Relaxed surfaces of ZnAl2SnAs4 (I-42m)

Miller indices refer to the conventional cell with roughly a = 5.7 Å, c = 11.3 Å. A slab's termination, or an adsorbate's site, needn't be the most stable one. Unless it was free, the lattice is the bulk crystal's, which may come from another functional.

A (102) slab with H added as an adsorbate (8 Al, 16 As, 1 H, 4 Sn and 4 Zn atoms, net moment 1 μB), relaxed in RPBE with the first 16 atoms held:
33
Lattice="5.8852 0 0 0 16.6508 0 0 0 20.7115" pbc="T T F"
As 4.335 4.132 5.697
As 4.413 12.346 5.659
As 4.503 0.089 5.805
As 4.484 8.346 5.751
Zn 3.23 6.298 6.412
Al 3.248 10.296 6.507
Sn 3.232 14.506 6.47
Al 3.231 2.119 6.557
Al 5.657 8.306 7.931
Zn 5.715 12.45 7.88
Al 5.781 0.014 7.976
Sn 5.714 4.212 7.964
As 1.262 10.379 7.989
As 1.399 6.369 8.098
As 1.377 2.014 8.168
As 1.262 14.55 8.219
As 4.272 16.609 10.016
As 4.346 8.22 10.113
As 4.331 12.582 10.069
Zn 2.916 2.041 10.204
As 4.187 4.215 10.211
Sn 2.786 10.386 10.245
Al 2.8 14.587 10.235
Al 2.714 6.291 10.269
Al 0.252 4.444 11.687
Al 0.322 12.438 11.677
Zn 0.29 8.305 11.794
As 1.207 2.155 12.081
Sn 5.702 16.454 12.286
As 1.604 14.422 12.432
As 1.571 6.28 12.484
As 1.415 10.416 12.514
H 1.965 2.264 13.403

A (102) slab with H added as an adsorbate (8 Al, 16 As, 1 H, 4 Sn and 4 Zn atoms, net moment 1 μB), relaxed in RPBE with the first 16 atoms held:
33
Lattice="5.8852 0 0 0 16.6508 0 0 0 20.7115" pbc="T T F"
As 4.335 4.132 5.697
As 4.413 12.346 5.659
As 4.503 0.089 5.805
As 4.484 8.346 5.751
Zn 3.23 6.298 6.412
Al 3.248 10.296 6.507
Sn 3.232 14.506 6.47
Al 3.231 2.119 6.557
Al 5.657 8.306 7.931
Zn 5.715 12.45 7.88
Al 5.781 0.014 7.976
Sn 5.714 4.212 7.964
As 1.262 10.379 7.989
As 1.399 6.369 8.098
As 1.377 2.014 8.168
As 1.262 14.55 8.219
As 4.251 0.014 10.004
As 4.333 8.256 10.103
As 4.341 12.6 10.063
As 4.198 4.12 10.215
Al 2.836 6.241 10.167
Sn 2.771 10.434 10.234
Al 2.817 14.625 10.246
Zn 2.713 2.009 10.352
Al 0.272 3.984 11.706
Al 0.322 12.523 11.684
Zn 0.184 8.562 11.81
As 1.228 6.25 12.099
Sn 5.803 16.623 12.218
As 1.587 14.493 12.411
As 1.515 2.119 12.588
As 1.45 10.502 12.558
H 2.188 6.093 13.278

A (102) slab with H added as an adsorbate (8 Al, 16 As, 1 H, 4 Sn and 4 Zn atoms, net moment 0.3 μB), relaxed in RPBE with the first 16 atoms held:
33
Lattice="5.8852 0 0 0 16.6508 0 0 0 20.7115" pbc="T T F"
As 4.335 4.132 5.697
As 4.413 12.346 5.659
As 4.503 0.089 5.805
As 4.484 8.346 5.751
Zn 3.23 6.298 6.412
Al 3.248 10.296 6.507
Sn 3.232 14.506 6.47
Al 3.231 2.119 6.557
Al 5.657 8.306 7.931
Zn 5.715 12.45 7.88
Al 5.781 0.014 7.976
Sn 5.714 4.212 7.964
As 1.262 10.379 7.989
As 1.399 6.369 8.098
As 1.377 2.014 8.168
As 1.262 14.55 8.219
As 4.254 0.016 9.996
As 4.33 12.597 10.037
As 4.353 8.215 10.109
As 4.226 4.156 10.206
Sn 2.777 10.396 10.243
Al 2.741 6.243 10.26
Al 2.8 14.615 10.263
Zn 2.728 2.061 10.368
Al 0.333 4.162 11.699
Al 0.299 12.511 11.665
Zn 0.298 8.343 11.776
Sn 5.837 0.013 12.142
As 1.485 6.226 12.376
As 1.552 14.505 12.408
As 1.495 2.159 12.53
As 1.412 10.463 12.507
H 4.734 16.533 13.489

A (102) slab with H added as an adsorbate (8 Al, 16 As, 1 H, 4 Sn and 4 Zn atoms, net moment 1 μB), relaxed in RPBE with the first 16 atoms held:
33
Lattice="5.8852 0 0 0 16.6508 0 0 0 20.7115" pbc="T T F"
As 4.335 4.132 5.697
As 4.413 12.346 5.659
As 4.503 0.089 5.805
As 4.484 8.346 5.751
Zn 3.23 6.298 6.412
Al 3.248 10.296 6.507
Sn 3.232 14.506 6.47
Al 3.231 2.119 6.557
Al 5.657 8.306 7.931
Zn 5.715 12.45 7.88
Al 5.781 0.014 7.976
Sn 5.714 4.212 7.964
As 1.262 10.379 7.989
As 1.399 6.369 8.098
As 1.377 2.014 8.168
As 1.262 14.55 8.219
As 4.211 0 9.988
As 4.3 8.247 10.089
As 4.396 12.591 10.076
As 4.219 4.181 10.224
Sn 2.781 10.464 10.222
Al 2.823 14.534 10.24
Zn 2.789 2.099 10.33
Al 2.731 6.247 10.27
Sn 0.299 0.031 11.742
Al 0.328 4.205 11.695
Zn 0.237 8.039 11.771
As 1.038 10.396 12.215
Al 5.76 12.662 12.219
As 1.602 14.524 12.425
As 1.484 2.184 12.549
As 1.583 6.144 12.47
H 4.821 12.663 13.517

A (102) slab (8 Al, 16 As, 4 Sn and 4 Zn atoms), relaxed in RPBE with the first 16 atoms held:
32
Lattice="5.8852 0 0 0 16.6508 0 0 0 20.7115" pbc="T T F"
As 4.335 4.132 5.697
As 4.413 12.346 5.659
As 4.503 0.089 5.805
As 4.484 8.346 5.751
Zn 3.23 6.298 6.412
Al 3.248 10.296 6.507
Sn 3.232 14.506 6.47
Al 3.231 2.119 6.557
Al 5.657 8.306 7.931
Zn 5.715 12.45 7.88
Al 5.781 0.014 7.976
Sn 5.714 4.212 7.964
As 1.262 10.379 7.989
As 1.399 6.369 8.098
As 1.377 2.014 8.168
As 1.262 14.55 8.219
As 4.198 0.021 9.978
As 4.326 12.562 10.048
As 4.344 8.214 10.114
As 4.208 4.192 10.227
Al 2.842 14.558 10.223
Zn 2.768 2.127 10.337
Al 2.723 6.267 10.274
Sn 2.767 10.368 10.251
Sn 0.275 0.065 11.73
Al 0.313 4.265 11.706
Al 0.296 12.456 11.66
Zn 0.292 8.277 11.797
As 1.544 6.224 12.445
As 1.565 14.499 12.392
As 1.39 10.442 12.52
As 1.465 2.208 12.56

A (110) slab (6 Al, 12 As, 3 Sn and 3 Zn atoms), relaxed in r2SCAN+rVV10 with the first 8 atoms held:
24
Lattice="7.0439 0 0 -2.3457 6.6419 0 0 0 24.5459" pbc="T T F"
Sn 0 0 11.208
As 2.45 0.876 11.208
Zn 2.349 3.321 11.208
As 4.688 4.04 11.208
As 1.129 4.184 13.145
Al 3.522 0 13.242
Al -1.173 3.321 13.242
As 5.824 0.863 13.338
As 2.482 0.643 6.954
As 4.918 4.087 6.954
Sn 2.664 3.098 7.591
Zn -2.012 6.405 7.63
Al 3.492 0.039 9.116
As 5.809 0.873 9.084
Al 5.824 3.336 9.116
As 1.077 4.221 9.268
As 2.285 0.703 15.262
Sn 2.371 3.306 15.294
As 4.797 4.253 15.262
Zn 6.926 0.084 15.44
Al -0.88 3.03 16.855
Al 1.548 6.463 16.855
As 1.242 4.104 17.521
As 5.956 0.77 17.624

A (102) slab (12 Al, 24 As, 6 Sn and 6 Zn atoms), relaxed in r2SCAN+rVV10:
48
Lattice="5.7527 0 0 0 16.2682 0 0 0 24.6242" pbc="T T F"
As 4.294 4.045 6.941
As 4.377 12.104 6.899
As 4.426 8.151 6.998
As 4.461 0.058 7.094
Zn 3.224 6.144 7.624
Al 3.221 10.09 7.679
Sn 3.171 14.175 7.71
Al 3.197 2.064 7.752
Al 5.61 8.125 9.109
As 1.262 10.176 9.135
Zn 5.6 12.186 9.104
Sn 5.637 4.109 9.169
As 1.42 6.212 9.25
Al 5.681 0.001 9.252
As 1.381 1.963 9.333
As 1.25 14.198 9.426
As 4.152 0.002 11.195
As 4.309 8.05 11.239
As 4.294 12.271 11.223
Al 2.784 6.097 11.307
Sn 2.762 10.152 11.294
Zn 2.789 2.056 11.363
As 4.183 4.067 11.358
Al 2.795 14.221 11.373
Sn 5.638 0.01 13.33
Al 5.661 4.065 13.318
As 1.307 6.096 13.266
Zn 5.665 8.107 13.261
Al 5.672 12.209 13.251
As 1.432 2.112 13.385
As 1.275 10.16 13.43
As 1.418 14.159 13.401
As 4.126 12.232 15.199
As 4.257 8.2 15.292
As 4.296 3.95 15.375
Al 2.805 10.161 15.372
Al 2.733 2.037 15.515
Sn 2.761 6.053 15.456
Zn 2.724 14.245 15.521
As 4.138 16.255 15.489
Al 0.345 0.073 16.945
Al 0.32 8.099 16.872
Sn 0.295 12.255 16.914
Zn 0.348 4.018 17
As 1.584 10.104 17.53
As 1.55 2.012 17.627
As 1.418 6.117 17.683
As 1.501 14.327 17.725

A (103) slab (16 Al, 32 As, 8 Sn and 8 Zn atoms), relaxed in r2SCAN+rVV10:
64
Lattice="5.7527 0 0 0 20.7394 0 0 0 27.041" pbc="T T F"
As 1.585 5.267 7.303
Sn 0.736 2.767 7.546
As 1.601 9.229 8.003
As 3.521 14.792 7.984
As 4.173 19.209 8.037
Al 0.434 7.112 8.368
Al 2.974 17.122 8.61
Zn 3.083 0.456 8.932
As 4.225 2.682 8.98
Zn 0.57 11.155 9.018
As 1.64 13.455 9.203
Al 2.892 4.768 9.315
Al 5.452 14.961 9.657
As 4.355 6.698 9.881
As 1.11 16.956 10.095
Sn 2.947 8.882 10.209
Sn 5.506 19.136 10.284
As 1.352 0.446 10.651
As 4.476 10.99 10.708
Al 5.645 2.407 10.999
As 1.354 4.413 11.243
Al 2.852 12.824 11.251
As 4.184 14.779 11.721
Zn 0.057 6.415 11.849
Zn 2.68 16.708 12.018
As 1.443 8.397 12.336
As 4.052 18.71 12.421
Al 0.008 10.358 12.746
Al 2.688 20.727 12.699
As 4.273 1.879 12.965
As 1.505 12.247 13.221
Sn 2.855 4.019 13.32
Sn 5.732 14.32 13.721
As 4.381 6.092 13.82
As 1.396 16.46 14.076
Al 2.885 7.981 14.295
Al 5.564 18.352 14.342
As 1.175 20.369 14.62
As 4.32 9.942 14.705
Zn 5.557 1.631 15.023
Zn 2.933 11.924 15.192
As 1.308 3.56 15.32
Al 5.728 5.515 15.79
As 4.231 13.926 15.798
Al 2.769 15.932 16.042
As 1.6 7.349 16.333
As 4.228 17.893 16.389
Sn 0.071 9.457 16.832
Sn 2.63 19.942 16.757
As 3.986 1.383 16.946
As 1.478 11.641 17.16
Al 2.576 3.378 17.384
Al 0.016 13.571 17.726
As 4.516 4.884 17.838
Zn 3.446 7.184 18.023
As 1.349 15.657 18.061
Zn 0.207 17.883 18.109
Al 0.098 1.217 18.431
Al 3.31 11.227 18.673
As 4.478 9.11 19.038
As 1.296 19.869 19.004
As 0.645 3.547 19.057
Sn 3.613 15.572 19.495
As 4.462 13.072 19.738

A (211) slab (10 Al, 20 As, 5 Sn and 5 Zn atoms), relaxed in r2SCAN+rVV10 with the first 15 atoms held:
40
Lattice="7.0439 0 0 -0.0034 10.7612 0 0 0 26.621" pbc="T T F"
As 3.475 1.47 11.084
Al 1.173 2.306 11.321
As 2.447 8.412 11.618
Sn -0.003 9.224 11.949
As 1.126 4.618 12.161
Al 5.868 5.38 12.577
As 7.034 0.871 12.933
Zn 4.695 1.537 13.204
As 5.821 7.619 13.595
Al 3.519 8.455 13.832
As 4.796 3.8 14.129
Sn 2.346 4.611 14.46
As 3.475 0.006 14.672
Al 1.173 0.768 15.087
As 2.335 7.02 15.443
As 3.228 2.344 7.231
As 2.686 10.661 7.642
Al 1.422 3.762 8.146
As 1.368 6.178 8.19
Zn 0.509 10.655 8.604
As 6.982 2.192 9.174
Al 6.342 6.744 9.217
Sn 4.564 3.056 9.4
As 5.874 9.156 9.575
Al 3.483 10.065 9.935
As 4.63 5.484 10.401
Zn 2.233 6.19 10.549
Zn 7.016 7.677 15.7
As 1.102 2.993 16.116
Al 5.789 3.698 16.395
As 6.989 10.016 16.543
Sn 4.54 0.105 17.057
As 5.746 6.051 17.119
Al 3.527 6.947 17.679
Zn 2.677 3.401 17.903
As 4.831 2.386 18.212
Al 1.335 9.184 18.277
Sn 0.516 6.668 18.812
As 3.642 9.163 18.83
As 2.587 5.336 19.339
